Relaxed structures: Pmmn TaNi3(010) on Im-3m V(110)

2 cells of TaNi3(010) on 6 of V(110), with [100] along [1-10]; the film is strained by +0.3% and −0.5% in the plane and +0.3% along its normal. The learned potential PET-MAD placed the film on the substrate, for up to three pairs of terminations. DFT then relaxed up to 6 Å on each side of the interface, with the rest of the substrate held and the rest of the film rigid, and the same atoms of each slab alone.

The interface (30 Ni, 10 Ta and 36 V atoms), relaxed in r2SCAN+rVV10:
76
Lattice="-3.4397 2.4322 0 -5.1596 -7.2968 0 0 0 38.4" pbc="T T F"
V -7.737 -3.66 7.529
V -5.157 -3.66 7.529
V -6.017 -1.228 7.529
V -3.437 -1.228 7.529
V -4.297 1.204 7.529
V -1.717 1.204 7.529
V -6.019 -4.874 9.494
V -6.879 -2.441 9.494
V -4.299 -2.441 9.494
V -5.159 -0.009 9.494
V -2.579 -0.009 9.494
V -3.439 2.423 9.494
V -4.3 -6.082 11.629
V -5.16 -3.65 11.629
V -2.581 -3.65 11.629
V -3.441 -1.218 11.629
V -0.861 -1.218 11.629
V -1.721 1.214 11.629
V -5.158 -7.292 13.697
V -3.454 -4.87 13.707
V -6.024 -4.846 13.702
V -4.296 -2.429 13.697
V -5.142 0.002 13.701
V -2.58 -0.015 13.705
V -6.864 -6.067 15.745
V -2.572 -3.63 15.745
V -4.361 -6.047 15.773
V -5.219 -3.594 15.764
V -3.387 -1.263 15.771
V -4.229 1.178 15.763
V -6.261 -4.746 17.849
V -3.608 -4.654 17.791
V -4.965 -0.19 17.847
V -2.324 -0.091 17.789
V -4.297 -2.438 17.933
V -0.005 -0.002 17.932
Ni -4.95 -5.434 19.674
Ni -5.89 -3.138 19.678
Ni -2.606 -1.618 19.674
Ni -3.568 0.693 19.677
Ni -7.228 -4.819 20.733
Ni -4.707 -1.129 20.733
Ta -3.732 -3.559 20.85
Ta -1.244 0.155 20.85
Ni -5.09 -5.403 22.121
Ni -5.997 -3.052 22.121
Ni -2.529 -1.741 22.12
Ni -3.45 0.62 22.121
Ta -7.314 -4.885 23.326
Ta -4.74 -1.233 23.326
Ni -3.871 -3.666 23.37
Ni -1.298 -0.013 23.37
Ni -5.108 -5.412 24.624
Ni -6.004 -3.033 24.623
Ni -2.531 -1.761 24.624
Ni -3.429 0.619 24.623
Ni -7.244 -4.781 25.883
Ta -3.8 -3.559 25.883
Ni -4.664 -1.132 25.883
Ta -1.22 0.089 25.883
Ni -5.106 -5.406 27.137
Ni -6.01 -3.033 27.148
Ni -2.526 -1.757 27.137
Ni -3.43 0.615 27.148
Ta -7.321 -4.882 28.439
Ni -3.875 -3.658 28.411
Ta -4.742 -1.234 28.439
Ni -1.295 -0.01 28.411
Ni -5.101 -5.395 29.7
Ni -6.023 -3.049 29.703
Ni -2.521 -1.747 29.7
Ni -3.443 0.599 29.703
Ta -3.779 -3.525 30.786
Ta -1.199 0.123 30.786
Ni -7.271 -4.815 30.898
Ni -4.691 -1.167 30.898

The strained slab of Pmmn TaNi3(010) alone (30 Ni and 10 Ta atoms), relaxed in r2SCAN+rVV10:
40
Lattice="-3.4397 2.4322 0 -5.1596 -7.2968 0 0 0 25.6" pbc="T T F"
Ni -5.086 -5.378 7.175
Ni -6 -3.024 7.225
Ni -2.506 -1.731 7.175
Ni -3.42 0.624 7.225
Ni -7.242 -4.78 8.234
Ni -4.662 -1.132 8.234
Ta -3.792 -3.55 8.366
Ta -1.212 0.099 8.366
Ni -5.1 -5.401 9.62
Ni -6.011 -3.04 9.643
Ni -2.521 -1.753 9.62
Ni -3.431 0.608 9.643
Ta -7.317 -4.888 10.835
Ta -4.737 -1.24 10.835
Ni -3.87 -3.661 10.864
Ni -1.29 -0.013 10.864
Ni -5.105 -5.408 12.113
Ni -6.006 -3.035 12.124
Ni -2.526 -1.76 12.113
Ni -3.426 0.614 12.124
Ni -7.242 -4.782 13.382
Ta -3.798 -3.561 13.382
Ni -4.662 -1.134 13.382
Ta -1.218 0.088 13.382
Ni -5.104 -5.407 14.636
Ni -6.008 -3.035 14.648
Ni -2.524 -1.759 14.636
Ni -3.428 0.613 14.648
Ta -7.319 -4.884 15.938
Ni -3.873 -3.66 15.911
Ta -4.74 -1.236 15.938
Ni -1.293 -0.012 15.911
Ni -5.099 -5.397 17.2
Ni -6.021 -3.051 17.203
Ni -2.519 -1.748 17.2
Ni -3.441 0.597 17.203
Ta -3.777 -3.527 18.285
Ta -1.197 0.121 18.285
Ni -7.269 -4.817 18.397
Ni -4.689 -1.169 18.397

The interface (30 Ni, 10 Ta and 36 V atoms), relaxed in r2SCAN+rVV10:
76
Lattice="-3.4397 2.4322 0 -5.1596 -7.2968 0 0 0 38.4" pbc="T T F"
V -7.737 -3.66 7.221
V -5.157 -3.66 7.221
V -6.017 -1.228 7.221
V -3.437 -1.228 7.221
V -4.297 1.204 7.221
V -1.717 1.204 7.221
V -6.019 -4.874 9.186
V -6.879 -2.441 9.186
V -4.299 -2.441 9.186
V -5.159 -0.009 9.186
V -2.579 -0.009 9.186
V -3.439 2.423 9.186
V -4.3 -6.082 11.321
V -5.16 -3.65 11.321
V -2.581 -3.65 11.321
V -3.441 -1.218 11.321
V -0.861 -1.218 11.321
V -1.721 1.214 11.321
V -8.588 -4.857 13.392
V -6.015 -4.858 13.406
V -3.439 -4.857 13.397
V -4.297 -2.418 13.392
V -1.716 -2.425 13.406
V -2.574 0.004 13.397
V -6.865 -6.086 15.464
V -4.307 -6.067 15.459
V -5.165 -3.601 15.458
V -2.59 -3.637 15.464
V -3.425 -1.218 15.458
V -4.254 1.228 15.458
V -8.557 -4.86 17.544
V -6.041 -4.815 17.508
V -3.509 -4.822 17.507
V -4.309 -2.392 17.544
V -2.516 -0.051 17.505
V -5.105 -0.004 17.508
Ni -2.618 -3.621 19.375
Ni -1.68 1.186 19.374
Ni -5.33 -3.534 19.511
Ni -4.134 1.092 19.509
Ta -4.429 -5.91 19.929
Ta -3.234 -1.281 19.928
Ni -4.001 -3.82 21.414
Ni -1.403 -0.184 21.414
Ni -7.407 -5.264 21.473
Ni -5.069 -1.445 21.474
Ni -5.265 -5.749 22.554
Ta -6.175 -3.358 22.622
Ni -2.8 -2.019 22.553
Ta -3.682 0.352 22.622
Ni -7.473 -5.105 23.898
Ni -3.973 -3.832 23.879
Ni -4.896 -1.454 23.898
Ni -1.423 -0.163 23.879
Ta -5.265 -5.627 25.128
Ni -6.129 -3.2 25.128
Ta -2.685 -1.979 25.128
Ni -3.549 0.448 25.128
Ni -7.475 -5.102 26.384
Ni -3.992 -3.829 26.385
Ni -4.895 -1.454 26.384
Ni -1.413 -0.181 26.385
Ni -5.336 -5.725 27.656
Ta -6.205 -3.306 27.677
Ni -2.756 -2.077 27.656
Ta -3.625 0.342 27.677
Ni -7.498 -5.138 28.842
Ni -4.918 -1.49 28.842
Ni -3.985 -3.819 28.946
Ni -1.406 -0.17 28.946
Ta -5.249 -5.607 30.105
Ta -2.669 -1.959 30.105
Ni -6.164 -3.251 30.225
Ni -3.584 0.397 30.225
Ni -7.5 -5.143 31.165
Ni -4.92 -1.495 31.165

The strained slab of Pmmn TaNi3(010) alone (30 Ni and 10 Ta atoms), relaxed in r2SCAN+rVV10:
40
Lattice="-3.4397 2.4322 0 -5.1596 -7.2968 0 0 0 25.6" pbc="T T F"
Ni -7.484 -5.123 6.757
Ni -4.903 -1.475 6.757
Ni -6.152 -3.238 7.675
Ni -3.571 0.41 7.675
Ta -5.23 -5.583 7.827
Ta -2.65 -1.936 7.827
Ni -3.973 -3.805 8.975
Ni -1.393 -0.157 8.975
Ni -7.493 -5.135 9.079
Ni -4.913 -1.487 9.079
Ta -6.202 -3.309 10.242
Ta -3.622 0.339 10.242
Ni -5.326 -5.719 10.271
Ni -2.746 -2.071 10.271
Ni -7.467 -5.099 11.539
Ni -3.985 -3.822 11.531
Ni -4.887 -1.45 11.538
Ni -1.405 -0.174 11.53
Ta -5.257 -5.622 12.8
Ni -6.121 -3.195 12.8
Ta -2.677 -1.974 12.8
Ni -3.542 0.453 12.8
Ni -7.467 -5.097 14.056
Ni -3.985 -3.824 14.057
Ni -4.887 -1.449 14.056
Ni -1.405 -0.176 14.057
Ni -5.329 -5.72 15.328
Ta -6.197 -3.301 15.349
Ni -2.749 -2.072 15.328
Ta -3.618 0.347 15.349
Ni -7.491 -5.133 16.514
Ni -4.911 -1.485 16.514
Ni -3.978 -3.814 16.618
Ni -1.398 -0.165 16.618
Ta -5.241 -5.602 17.776
Ta -2.661 -1.954 17.776
Ni -6.156 -3.246 17.897
Ni -3.577 0.402 17.897
Ni -7.493 -5.138 18.837
Ni -4.913 -1.49 18.837

The interface (30 Ni, 10 Ta and 36 V atoms), relaxed in r2SCAN+rVV10:
76
Lattice="-3.4397 2.4322 0 -5.1596 -7.2968 0 0 0 38.4" pbc="T T F"
V -7.737 -3.66 7.398
V -5.157 -3.66 7.398
V -6.017 -1.228 7.398
V -3.437 -1.228 7.398
V -4.297 1.204 7.398
V -1.717 1.204 7.398
V -6.019 -4.874 9.363
V -6.879 -2.441 9.363
V -4.299 -2.441 9.363
V -5.159 -0.009 9.363
V -2.579 -0.009 9.363
V -3.439 2.423 9.363
V -4.3 -6.082 11.498
V -5.16 -3.65 11.498
V -2.581 -3.65 11.498
V -3.441 -1.218 11.498
V -0.861 -1.218 11.498
V -1.721 1.214 11.498
V -6.017 -4.859 13.533
V -3.414 -4.825 13.529
V -0.02 -0.028 13.528
V -4.274 -2.393 13.62
V -2.604 -0.034 13.58
V -1.726 -2.439 13.651
V -4.285 -6.058 15.49
V -5.073 -3.522 15.591
V -1.816 1.081 15.565
V -0.895 -1.265 15.722
V -2.566 -3.626 15.78
V -3.435 -1.208 15.82
V -5.999 -4.834 17.186
V -5.077 -7.178 17.601
V -4.427 -2.609 17.831
V -3.57 -5.046 17.92
V -1.693 -2.391 17.947
V -2.513 0.096 17.948
Ta -6.309 -5.272 19.667
Ni -2.737 -3.868 19.688
Ni -0.435 -0.613 19.669
Ta -3.595 -1.433 19.889
Ni -4.063 -5.743 20.813
Ni -4.958 -3.361 20.827
Ni -2.365 0.307 21.047
Ni -1.489 -2.102 21.132
Ni -6.167 -5.07 22.193
Ta -2.788 -3.94 22.216
Ta -0.145 -0.202 22.224
Ni -3.628 -1.479 22.338
Ni -4.059 -5.737 23.488
Ni -4.958 -3.36 23.494
Ni -2.365 0.307 23.524
Ni -1.479 -2.088 23.551
Ta -6.259 -5.2 24.756
Ni -2.822 -3.988 24.765
Ta -3.684 -1.558 24.797
Ni -0.234 -0.328 24.77
Ni -4.051 -5.724 26.038
Ni -4.952 -3.352 26.037
Ni -1.471 -2.076 26.038
Ni -2.372 0.296 26.037
Ni -6.189 -5.097 27.291
Ta -2.744 -3.875 27.32
Ni -3.609 -1.449 27.291
Ta -0.164 -0.227 27.32
Ni -4.05 -5.725 28.516
Ni -4.948 -3.343 28.524
Ni -1.471 -2.076 28.516
Ni -2.368 0.305 28.524
Ta -6.255 -5.193 29.794
Ta -3.675 -1.545 29.794
Ni -2.821 -3.98 29.887
Ni -0.241 -0.331 29.887
Ni -4.064 -5.739 30.939
Ni -1.484 -2.09 30.939
Ni -4.974 -3.373 30.96
Ni -2.394 0.276 30.96

The strained slab of Pmmn TaNi3(010) alone (30 Ni and 10 Ta atoms), relaxed in r2SCAN+rVV10:
40
Lattice="-3.4397 2.4322 0 -5.1596 -7.2968 0 0 0 25.6" pbc="T T F"
Ni -2.801 -3.958 7.163
Ni -0.222 -0.31 7.163
Ta -6.304 -5.264 7.328
Ta -3.725 -1.615 7.328
Ni -4.048 -5.721 8.386
Ni -4.972 -3.38 8.416
Ni -1.468 -2.073 8.386
Ni -2.393 0.269 8.416
Ta -2.749 -3.884 9.635
Ta -0.169 -0.235 9.635
Ni -6.192 -5.105 9.689
Ni -3.613 -1.457 9.688
Ni -4.053 -5.729 10.945
Ni -1.474 -2.08 10.945
Ni -4.958 -3.359 10.957
Ni -2.378 0.289 10.957
Ta -6.265 -5.208 12.221
Ni -2.815 -3.979 12.203
Ta -3.685 -1.56 12.221
Ni -0.236 -0.33 12.203
Ni -4.054 -5.73 13.476
Ni -4.955 -3.358 13.475
Ni -1.475 -2.082 13.476
Ni -2.376 0.29 13.475
Ni -6.192 -5.103 14.73
Ni -3.612 -1.455 14.73
Ta -2.748 -3.881 14.759
Ta -0.168 -0.232 14.759
Ni -4.054 -5.731 15.955
Ni -4.952 -3.349 15.963
Ni -1.474 -2.082 15.955
Ni -2.372 0.299 15.963
Ta -6.259 -5.199 17.232
Ta -3.679 -1.55 17.232
Ni -2.824 -3.986 17.325
Ni -0.244 -0.337 17.325
Ni -4.068 -5.745 18.378
Ni -4.977 -3.378 18.398
Ni -1.488 -2.096 18.378
Ni -2.398 0.27 18.398
